Relaxed structures from a DFT study of these cases:
- tetrakis(dimethylamido)hafnium adsorbed on a full inhibitor layer of 1,3-dimethylimidazol-2-ylidene (bound by IMe + H* → C5H9N2*; 0.7 per nm²) on amorphous SiO2 with 4.1 OH per nm²
- the reaction O-H* + Hf(NMe2)4 → O-Hf(NMe2)3* + HNMe2 (Hf(NMe2)4 = tetrakis(dimethylamido)hafnium) at a full inhibitor layer of 1,3-dimethylimidazol-2-ylidene (bound by IMe + H* → C5H9N2*; 0.7 per nm²) on amorphous SiO2 with 4.1 OH per nm²

They can include metastable forms and reference structures, such as a clean host or a free molecule. Learned potentials proposed many of the starting structures, and made any amorphous part.

A slab (C13H44HfN6O60Si29), relaxed in r2SCAN+rVV10 with the first 34 atoms held:
153
Lattice="12.0481 0 0 -0.1842 12.0409 0 0 0 30" pbc="T T F"
H 6.495 8.504 6
H 1.397 2.37 6.221
H 5.891 4.253 6.189
H 11.44 11.547 6.236
O 0.269 11.591 6.618
O 0.771 2.226 6.933
O 8.161 3.645 7.092
H 10.633 4.226 7.212
Si 6.606 3.958 7.436
Si 6.571 8.685 7.449
Si 0.771 0.764 7.654
O 7.192 10.182 7.744
H 2.94 4.14 7.884
Si 9.444 3.98 8.027
O 5.941 2.668 8.148
O 7.549 7.546 8.092
O 5.076 8.57 8.086
O 2.237 0.405 8.21
O 6.488 5.182 8.481
O 9.145 0.083 8.704
O 11.695 0.874 8.784
O 9.067 5.368 8.81
O 3.884 10.753 8.875
O 9.703 2.679 8.951
Si 7.654 6.183 8.968
Si 7.948 10.878 9.001
Si 3.326 0.06 9.346
Si 10.2 1.178 9.301
Si 4.285 9.267 9.312
O 8.806 9.659 9.647
O 2.968 8.441 9.835
O 6.863 11.426 10.101
O 5.329 9.28 10.562
O 2.308 11.819 10.685
Si 3.004 4.295 9.329
O 3.02 5.892 9.454
O 4.472 1.166 9.662
Si 5.364 2.519 9.67
O 4.368 3.742 9.993
O 1.788 3.607 10.155
O 7.313 6.426 10.533
Si 2.845 7.02 10.564
O 6.517 2.667 10.813
O 10.349 1.088 10.901
Si 9.192 9.481 11.221
O 1.396 6.782 11.254
O 10.677 10.006 11.502
O 11.728 3.248 11.58
O 4.123 7.027 11.583
Si 1.289 3.311 11.671
O 8.991 7.965 11.72
Si 7.104 11.496 11.707
O 9.051 3.182 11.77
Si 10.442 2.335 11.94
Si 4.961 8.402 11.908
O 7.944 0.881 11.985
Si 7.611 2.451 12.002
Si 7.657 7.076 11.967
Si 2.007 0.295 12.134
O 8.176 10.37 12.107
O 1.985 1.934 12.223
O 0.323 11.824 12.334
O 6.394 7.975 12.502
O 1.682 4.583 12.643
Si 1.149 6.133 12.724
O 5.864 11.325 12.735
O 3.968 9.257 12.85
Si 11.442 10.598 12.797
H 4.358 4.838 13.133
O 7.928 6.011 13.145
O 11.692 6.192 13.312
O 0.306 9.349 13.283
O 2.746 11.625 13.269
O 10.684 1.794 13.427
O 7.14 2.772 13.516
O 1.966 7.176 13.688
Si 3.365 10.284 13.947
O 10.443 11.209 13.92
H 4.243 3.362 14.129
C 4.553 4.405 14.114
H 5.615 4.46 14.335
Si 1.173 8.47 14.324
Si 5.935 11.328 14.39
Si 10.258 0.665 14.52
O 8.641 0.77 14.648
Si 8.28 6.351 14.716
O 9.689 7.178 14.721
Si 11.193 6.618 14.831
H 7.998 10.606 14.785
O 6.143 0.808 14.9
Si 7.411 1.834 14.865
O 2.303 9.477 14.885
O 7.091 10.311 14.927
O 4.558 10.689 14.938
N 3.811 5.128 15.14
H 7.147 8.262 15.144
O 7.125 7.312 15.346
H 2.102 3.854 15.426
O 0.139 7.807 15.379
H 5.131 6.796 15.454
O 8.535 5.035 15.575
C 2.621 4.751 15.716
C 4.201 6.285 15.673
H 8.048 4.166 15.773
O 11.323 5.367 15.841
O 10.954 0.908 15.922
H 10.478 4.902 15.965
O 7.583 2.756 16.135
C 2.298 5.709 16.624
N 3.296 6.655 16.579
H 10.369 1.294 16.704
H 5.854 4.187 16.787
H 4.55 0.395 16.939
H 4.095 8.534 16.99
H 1.437 5.806 17.261
H 11.497 3.034 17.421
H 6.343 5.762 17.438
C 3.412 7.82 17.446
H 4.824 2.052 17.49
H 6.108 10.698 17.492
H 2.433 8.282 17.55
H 9.987 3.925 17.695
C 5.984 4.754 17.71
C 4.956 1 17.761
N 6.349 0.708 18.017
N 9.84 1.86 18.08
C 10.609 3.103 18.066
H 4.985 4.881 18.171
H 11.486 0.547 18.341
Hf 7.712 2.193 18.323
C 6.375 11.357 18.333
H 3.791 7.511 18.42
N 6.892 4.082 18.604
H 7.424 11.167 18.577
H 4.333 0.808 18.65
C 10.547 0.826 18.838
H 9.747 11.968 18.911
H 10.955 3.389 19.07
H 5.774 11.039 19.202
H 7.408 5.881 19.588
C 7.032 4.868 19.811
H 10.79 1.148 19.856
H 6.067 4.995 20.331
N 7.853 1.804 20.36
H 5.94 0.944 20.507
H 7.723 4.401 20.51
H 9.69 2.773 20.713
C 6.756 1.278 21.147
C 8.891 2.262 21.254
H 7.074 0.425 21.77
H 9.346 1.434 21.823
H 6.352 2.037 21.837
H 8.5 2.972 22.003

A slab (C13H44HfN6O60Si29), relaxed in r2SCAN+rVV10 with the first 34 atoms held:
153
Lattice="12.0481 0 0 -0.1842 12.0409 0 0 0 30" pbc="T T F"
H 6.495 8.504 6
H 1.397 2.37 6.221
H 5.891 4.253 6.189
H 11.44 11.547 6.236
O 0.269 11.591 6.618
O 0.771 2.226 6.933
O 8.161 3.645 7.092
H 10.633 4.226 7.212
Si 6.606 3.958 7.436
Si 6.571 8.685 7.449
Si 0.771 0.764 7.654
O 7.192 10.182 7.744
H 2.94 4.14 7.884
Si 9.444 3.98 8.027
O 5.941 2.668 8.148
O 7.549 7.546 8.092
O 5.076 8.57 8.086
O 2.237 0.405 8.21
O 6.488 5.182 8.481
O 9.145 0.083 8.704
O 11.695 0.874 8.784
O 9.067 5.368 8.81
O 3.884 10.753 8.875
O 9.703 2.679 8.951
Si 7.654 6.183 8.968
Si 7.948 10.878 9.001
Si 3.326 0.06 9.346
Si 10.2 1.178 9.301
Si 4.285 9.267 9.312
O 8.806 9.659 9.647
O 2.968 8.441 9.835
O 6.863 11.426 10.101
O 5.329 9.28 10.562
O 2.308 11.819 10.685
Si 3.005 4.296 9.329
O 3.007 5.892 9.462
O 4.47 1.167 9.663
Si 5.363 2.521 9.667
O 4.371 3.747 9.992
O 1.795 3.598 10.155
O 7.309 6.429 10.53
Si 2.841 7.022 10.572
O 6.525 2.668 10.799
O 10.355 1.095 10.901
Si 9.193 9.485 11.222
O 1.398 6.784 11.277
O 10.674 10.013 11.522
O 11.735 3.263 11.574
O 4.124 7.028 11.585
Si 1.297 3.309 11.672
O 8.995 7.967 11.713
Si 7.105 11.498 11.707
O 9.053 3.185 11.774
Si 10.451 2.347 11.934
Si 4.964 8.402 11.909
O 7.948 0.882 11.977
Si 7.612 2.452 11.99
Si 7.66 7.08 11.96
Si 2.011 0.289 12.137
O 8.175 10.37 12.108
O 1.982 1.928 12.225
O 0.332 11.811 12.347
O 6.399 7.976 12.501
O 1.705 4.576 12.645
Si 1.166 6.123 12.746
O 5.868 11.326 12.739
Si 11.438 10.6 12.821
O 3.975 9.255 12.856
O 7.944 6.01 13.129
H 4.343 4.798 13.23
O 0.283 9.34 13.32
O 2.756 11.622 13.27
O 10.712 1.807 13.418
O 11.718 6.15 13.363
O 7.112 2.772 13.494
O 1.976 7.175 13.706
O 10.446 11.233 13.943
Si 3.371 10.281 13.954
H 4.275 3.33 14.242
C 4.566 4.377 14.211
Si 1.175 8.464 14.343
H 5.631 4.454 14.412
Si 5.94 11.321 14.395
Si 10.261 0.702 14.519
O 8.644 0.81 14.634
Si 8.302 6.341 14.699
O 9.708 7.171 14.72
Si 7.395 1.851 14.848
H 8.007 10.584 14.766
O 6.157 0.794 14.914
Si 11.206 6.599 14.872
O 2.304 9.48 14.892
O 7.099 10.305 14.93
O 4.564 10.686 14.946
H 7.149 8.241 15.125
N 3.831 5.1 15.243
O 7.141 7.293 15.335
O 0.157 7.79 15.409
H 2.083 3.869 15.481
O 8.559 5.017 15.539
H 5.183 6.738 15.588
H 8.058 4.161 15.765
C 2.615 4.754 15.784
C 4.241 6.242 15.793
O 10.93 1.001 15.928
O 11.301 5.373 15.919
H 10.446 4.922 16.036
O 7.529 2.787 16.112
H 4.2 1.361 16.539
H 10.243 1.143 16.701
H 5.013 2.926 16.657
C 2.294 5.717 16.689
N 3.32 6.635 16.675
H 4.177 8.481 17.098
C 4.653 2.077 17.244
H 1.418 5.835 17.302
H 9.676 11.13 17.326
H 7.946 11.502 17.336
H 6.09 4.754 17.377
C 3.434 7.813 17.526
H 7.186 6.116 17.642
H 2.474 8.324 17.559
H 3.844 2.438 17.903
C 8.882 11.647 17.886
N 9.354 1.035 18.03
N 5.732 1.488 17.998
H 4.709 11.592 18.039
C 6.734 5.236 18.12
Hf 7.615 2.285 18.306
H 11.419 0.781 18.459
H 3.736 7.514 18.528
N 7.724 4.31 18.61
C 5.264 0.331 18.727
H 8.783 11.13 18.849
C 10.526 1.261 18.88
H 10.733 2.332 18.944
H 6.083 5.606 18.935
H 9.246 5.72 19.033
H 5.882 11.938 19.327
H 4.433 0.576 19.41
C 8.631 4.954 19.532
H 10.392 0.885 19.9
H 9.299 4.221 19.989
H 8.089 5.457 20.35
N 7.587 1.881 20.353
H 8.628 0.062 20.545
H 6.35 3.567 20.626
C 8.01 0.741 21.128
C 6.715 2.698 21.178
H 7.15 0.159 21.504
H 5.838 2.129 21.528
H 8.591 1.039 22.017
H 7.234 3.066 22.078

A slab (C5H20N2O60Si29), relaxed in r2SCAN+rVV10 with the first 34 atoms held:
116
Lattice="12.0481 0 0 -0.1842 12.0409 0 0 0 25" pbc="T T F"
H 6.495 8.504 6
H 1.397 2.37 6.221
H 5.891 4.253 6.189
H 11.44 11.547 6.235
O 0.269 11.591 6.618
O 0.771 2.226 6.933
O 8.161 3.645 7.092
H 10.633 4.226 7.212
Si 6.606 3.958 7.436
Si 6.571 8.685 7.449
Si 0.771 0.764 7.654
O 7.192 10.182 7.744
H 2.94 4.14 7.884
Si 9.444 3.98 8.027
O 5.941 2.668 8.148
O 7.549 7.546 8.092
O 5.076 8.57 8.086
O 2.237 0.405 8.21
O 6.488 5.182 8.481
O 9.145 0.083 8.704
O 11.695 0.874 8.784
O 9.067 5.368 8.81
O 3.884 10.753 8.875
O 9.703 2.679 8.951
Si 7.654 6.183 8.968
Si 7.948 10.878 9.001
Si 3.326 0.06 9.347
Si 10.2 1.178 9.301
Si 4.285 9.267 9.312
O 8.806 9.659 9.647
O 2.968 8.441 9.835
O 6.863 11.426 10.101
O 5.329 9.28 10.562
O 2.308 11.819 10.685
Si 3.025 4.296 9.329
O 3.035 5.891 9.463
O 4.469 1.164 9.66
Si 5.37 2.509 9.666
O 4.388 3.741 9.998
O 1.813 3.599 10.154
O 7.309 6.423 10.53
Si 2.849 7.021 10.571
O 6.54 2.611 10.791
O 10.37 1.1 10.899
Si 9.182 9.462 11.22
O 1.399 6.777 11.258
O 10.663 10.005 11.506
O 11.737 3.283 11.551
O 4.122 7.034 11.594
Si 1.299 3.317 11.665
O 8.999 7.946 11.705
Si 7.111 11.495 11.707
O 9.053 3.184 11.76
Si 10.458 2.366 11.914
Si 4.974 8.4 11.912
O 8.007 0.855 12.004
Si 7.629 2.423 11.983
Si 7.665 7.055 11.974
Si 2.003 0.288 12.135
O 8.152 10.339 12.108
O 1.964 1.927 12.226
O 0.322 11.807 12.352
O 6.408 7.975 12.498
O 1.7 4.582 12.643
Si 1.155 6.131 12.733
O 5.872 11.384 12.746
Si 11.421 10.593 12.802
O 4.002 9.268 12.864
O 7.932 5.994 13.142
H 4.298 4.565 13.212
O 11.708 6.169 13.337
O 0.259 9.35 13.335
O 2.749 11.624 13.268
O 10.729 1.831 13.403
O 7.106 2.738 13.473
O 1.971 7.187 13.685
O 10.38 11.236 13.886
Si 3.377 10.288 13.954
C 4.638 4.299 14.213
H 5.688 4.548 14.328
Si 1.165 8.462 14.341
H 4.507 3.232 14.382
Si 5.954 11.339 14.401
Si 10.295 0.703 14.477
H 8.008 10.452 14.571
Si 8.301 6.306 14.736
O 9.679 7.227 14.669
O 8.739 0.968 14.797
Si 11.158 6.612 14.841
Si 7.396 1.914 14.879
O 2.304 9.479 14.88
O 7.111 10.305 14.893
O 4.563 10.724 14.946
O 6.223 0.789 14.989
H 7.119 8.205 15.107
N 3.864 5.031 15.207
H 2.098 3.816 15.348
O 7.114 7.267 15.347
O 0.15 7.773 15.4
O 8.555 5.004 15.57
H 5.209 6.664 15.607
C 2.62 4.694 15.684
O 11.215 0.803 15.805
C 4.251 6.175 15.77
H 7.834 3.829 15.928
H 10.217 5.029 15.921
O 11.163 5.359 15.856
O 7.357 2.912 16.102
H 11.037 1.53 16.405
C 2.253 5.665 16.563
N 3.283 6.577 16.597
H 4.054 8.466 17.007
H 1.341 5.795 17.118
C 3.341 7.767 17.436
H 2.358 8.23 17.457
H 3.646 7.494 18.445

A slab (C13H44HfN6O60Si29), relaxed in r2SCAN+rVV10 with the first 34 atoms held:
153
Lattice="12.0481 0 0 -0.1842 12.0409 0 0 0 30" pbc="T T F"
H 6.495 8.504 6
H 1.397 2.37 6.221
H 5.891 4.253 6.189
H 11.44 11.547 6.235
O 0.269 11.591 6.618
O 0.771 2.226 6.933
O 8.161 3.645 7.092
H 10.633 4.226 7.212
Si 6.606 3.958 7.436
Si 6.571 8.685 7.449
Si 0.771 0.764 7.654
O 7.192 10.182 7.744
H 2.94 4.14 7.884
Si 9.444 3.98 8.027
O 5.941 2.668 8.148
O 7.549 7.546 8.092
O 5.076 8.57 8.086
O 2.237 0.405 8.21
O 6.488 5.182 8.481
O 9.145 0.083 8.704
O 11.695 0.874 8.784
O 9.067 5.368 8.81
O 3.884 10.753 8.875
O 9.703 2.679 8.951
Si 7.654 6.183 8.968
Si 7.948 10.878 9.001
Si 3.326 0.06 9.346
Si 10.2 1.178 9.301
Si 4.285 9.267 9.312
O 8.806 9.659 9.647
O 2.968 8.441 9.835
O 6.863 11.426 10.101
O 5.329 9.28 10.562
O 2.308 11.819 10.685
Si 3.02 4.31 9.334
O 2.985 5.901 9.502
O 4.463 1.173 9.663
Si 5.364 2.518 9.663
O 4.396 3.762 9.99
O 1.825 3.588 10.158
O 7.339 6.39 10.544
Si 2.809 7.037 10.61
O 6.546 2.62 10.78
O 10.398 1.119 10.897
Si 9.195 9.462 11.214
O 1.376 6.784 11.343
O 10.686 10 11.468
O 11.762 3.324 11.563
O 4.1 7.052 11.615
O 9.078 3.207 11.723
Si 1.328 3.34 11.679
O 9.013 7.947 11.697
Si 7.135 11.509 11.702
Si 7.659 2.439 11.945
Si 10.487 2.397 11.896
Si 4.982 8.402 11.913
O 8.039 0.872 11.978
Si 7.689 7.044 11.983
Si 2.019 0.305 12.134
O 8.169 10.348 12.101
O 1.976 1.94 12.23
O 0.337 11.825 12.359
O 6.419 7.959 12.465
O 1.757 4.588 12.662
Si 1.185 6.127 12.841
Si 11.446 10.585 12.764
O 5.903 11.434 12.752
O 4.054 9.3 12.881
H 4.455 4.796 13.19
O 7.98 6.029 13.197
O 0.314 9.361 13.28
O 2.795 11.665 13.253
O 10.744 1.859 13.389
O 7.166 2.767 13.445
O 11.813 6.05 13.607
O 2.016 7.237 13.719
O 10.362 11.215 13.817
Si 3.424 10.337 13.95
C 4.815 4.561 14.192
H 5.857 4.854 14.286
Si 1.207 8.524 14.344
Si 10.351 0.682 14.421
H 4.727 3.494 14.38
Si 5.992 11.4 14.404
O 9.766 7.306 14.626
H 8.079 10.599 14.633
O 8.804 0.971 14.796
Si 7.476 1.94 14.834
Si 8.328 6.531 14.757
O 2.337 9.556 14.872
O 7.174 10.393 14.896
O 4.607 10.783 14.948
O 6.279 0.853 14.992
Si 11.207 6.679 15.048
H 7.215 8.521 15.029
N 4.025 5.279 15.183
O 7.133 7.564 15.165
H 2.32 3.987 15.345
O 0.199 7.919 15.435
H 5.297 6.975 15.555
O 11.343 0.71 15.696
C 2.8 4.892 15.674
C 4.364 6.444 15.733
O 8.378 5.322 15.791
H 7.802 3.932 15.885
O 7.508 2.967 16.04
H 11.52 1.544 16.136
O 11.099 5.7 16.283
C 2.396 5.856 16.543
N 3.386 6.809 16.565
H 9.817 3.053 16.72
H 9.866 9.415 16.764
H 4.139 8.692 17.033
H 0.04 3.554 17.144
H 6.396 5.301 17.121
H 1.474 5.969 17.088
H 7.421 9.119 17.341
C 3.416 7.983 17.428
H 2.428 8.439 17.436
H 10.991 8.32 17.579
C 9.991 8.755 17.641
N 10.077 3.269 17.68
Hf 9.47 5.717 17.733
N 8.977 7.726 17.705
H 11.742 1.933 17.864
C 11.503 3.006 17.884
H 6.909 7.565 18.02
C 7.701 8.314 18.038
H 5.992 3.987 18.239
C 6.401 5.01 18.172
H 9.532 1.337 18.394
H 8.229 2.56 18.372
H 3.699 7.685 18.437
H 9.965 9.4 18.534
C 9.285 2.393 18.559
N 7.733 5.102 18.719
H 0.586 5.238 18.673
H 5.696 5.667 18.716
H 11.781 3.36 18.876
H 7.721 8.762 19.048
N 10.791 5.982 19.334
H 0.675 6.833 19.442
C 0.168 5.849 19.47
H 9.51 2.649 19.594
C 7.688 4.75 20.124
H 7.249 3.75 20.279
H 9.228 7.016 20.309
H 0.461 5.384 20.428
C 10.296 6.821 20.414
H 10.809 7.796 20.431
H 8.686 4.745 20.563
H 7.068 5.457 20.7
H 10.458 6.355 21.399

A slab (C11H37HfN5O60Si29), relaxed in r2SCAN+rVV10 with the first 34 atoms held:
143
Lattice="12.0481 0 0 -0.1842 12.0409 0 0 0 30" pbc="T T F"
H 6.495 8.504 6
H 1.397 2.37 6.221
H 5.891 4.253 6.189
H 11.44 11.547 6.235
O 0.269 11.591 6.618
O 0.771 2.226 6.933
O 8.161 3.645 7.092
H 10.633 4.226 7.212
Si 6.606 3.958 7.436
Si 6.571 8.685 7.449
Si 0.771 0.764 7.654
O 7.192 10.182 7.744
H 2.94 4.14 7.884
Si 9.444 3.98 8.027
O 5.941 2.668 8.148
O 7.549 7.546 8.092
O 5.076 8.57 8.086
O 2.237 0.405 8.21
O 6.488 5.182 8.481
O 9.145 0.083 8.704
O 11.695 0.874 8.784
O 9.067 5.368 8.81
O 3.884 10.753 8.875
O 9.703 2.679 8.951
Si 7.654 6.183 8.968
Si 7.948 10.878 9.001
Si 3.326 0.06 9.346
Si 10.2 1.178 9.301
Si 4.285 9.267 9.312
O 8.806 9.659 9.647
O 2.968 8.441 9.835
O 6.863 11.426 10.101
O 5.329 9.28 10.562
O 2.308 11.819 10.685
Si 3.015 4.299 9.327
O 3.011 5.894 9.462
O 4.466 1.168 9.659
Si 5.36 2.516 9.66
O 4.384 3.752 9.994
O 1.81 3.587 10.143
O 7.33 6.407 10.543
Si 2.828 7.022 10.572
O 6.535 2.626 10.777
O 10.365 1.105 10.9
Si 9.185 9.482 11.227
O 1.378 6.778 11.262
O 11.743 3.288 11.543
O 10.648 10.047 11.55
O 4.112 7.028 11.586
O 9.05 3.199 11.722
Si 1.306 3.32 11.661
O 9.002 7.962 11.709
Si 7.104 11.498 11.704
Si 10.457 2.382 11.904
Si 4.965 8.393 11.904
O 7.982 0.866 12.003
Si 7.632 2.437 11.954
Si 7.675 7.065 11.979
Si 2.009 0.293 12.138
O 8.143 10.347 12.11
O 1.975 1.932 12.221
O 0.329 11.821 12.374
O 6.397 7.959 12.491
O 1.723 4.588 12.625
Si 1.157 6.131 12.747
O 5.857 11.364 12.729
O 3.993 9.261 12.855
Si 11.408 10.631 12.854
H 4.342 4.77 12.991
O 7.964 6.042 13.19
O 2.769 11.629 13.262
O 10.692 1.874 13.4
O 7.115 2.78 13.443
O 11.737 6.115 13.406
O 0.225 9.37 13.381
O 1.97 7.22 13.663
Si 3.377 10.284 13.947
C 4.718 4.48 13.972
O 10.4 11.304 13.951
H 4.602 3.409 14.116
H 5.77 4.737 14.052
Si 1.158 8.474 14.356
Si 5.943 11.336 14.38
Si 10.293 0.784 14.528
O 9.767 7.236 14.716
H 8.045 10.623 14.69
O 8.698 0.983 14.777
Si 7.356 1.906 14.82
Si 8.335 6.456 14.752
O 6.172 0.803 14.924
Si 11.228 6.555 14.935
O 2.303 9.494 14.878
O 7.14 10.36 14.897
O 4.578 10.689 14.938
N 3.978 5.173 15.016
H 7.223 8.422 15.09
H 2.28 3.875 15.248
O 7.194 7.479 15.32
H 5.271 6.859 15.375
O 0.197 7.769 15.441
C 2.782 4.772 15.564
C 4.347 6.325 15.574
O 8.421 5.174 15.693
O 11.123 1.024 15.869
H 7.566 3.811 15.925
O 11.204 5.35 15.955
O 7.235 2.888 16.066
H 10.843 1.813 16.433
C 2.43 5.714 16.477
N 3.419 6.669 16.469
H 4.212 8.533 16.947
H 6.446 5.416 17.036
H 1.545 5.811 17.079
C 3.487 7.828 17.348
Hf 9.706 4.846 17.357
H 2.508 8.301 17.385
H 0.453 3.573 17.561
N 10.506 2.924 17.759
H 0.287 1.886 18.053
C 6.539 5.114 18.079
H 8.682 1.994 18.247
C 11.909 2.89 18.177
H 5.869 4.255 18.249
H 10.094 0.922 18.318
H 0.188 7.352 18.35
H 3.788 7.511 18.346
N 7.909 4.801 18.39
C 9.736 1.939 18.523
H 0.366 5.597 18.603
N 10.428 6.27 18.647
H 6.164 5.944 18.705
C 11.836 6.477 18.892
H 9.931 8.313 18.89
H 8.588 7.173 19.081
H -0.011 3.171 19.234
C 9.65 7.32 19.273
H 9.819 2.102 19.606
C 8.028 4.477 19.799
H -0.018 6.641 19.962
H 7.454 3.576 20.062
H 9.072 4.3 20.077
H 7.66 5.297 20.437
H 9.806 7.341 20.363
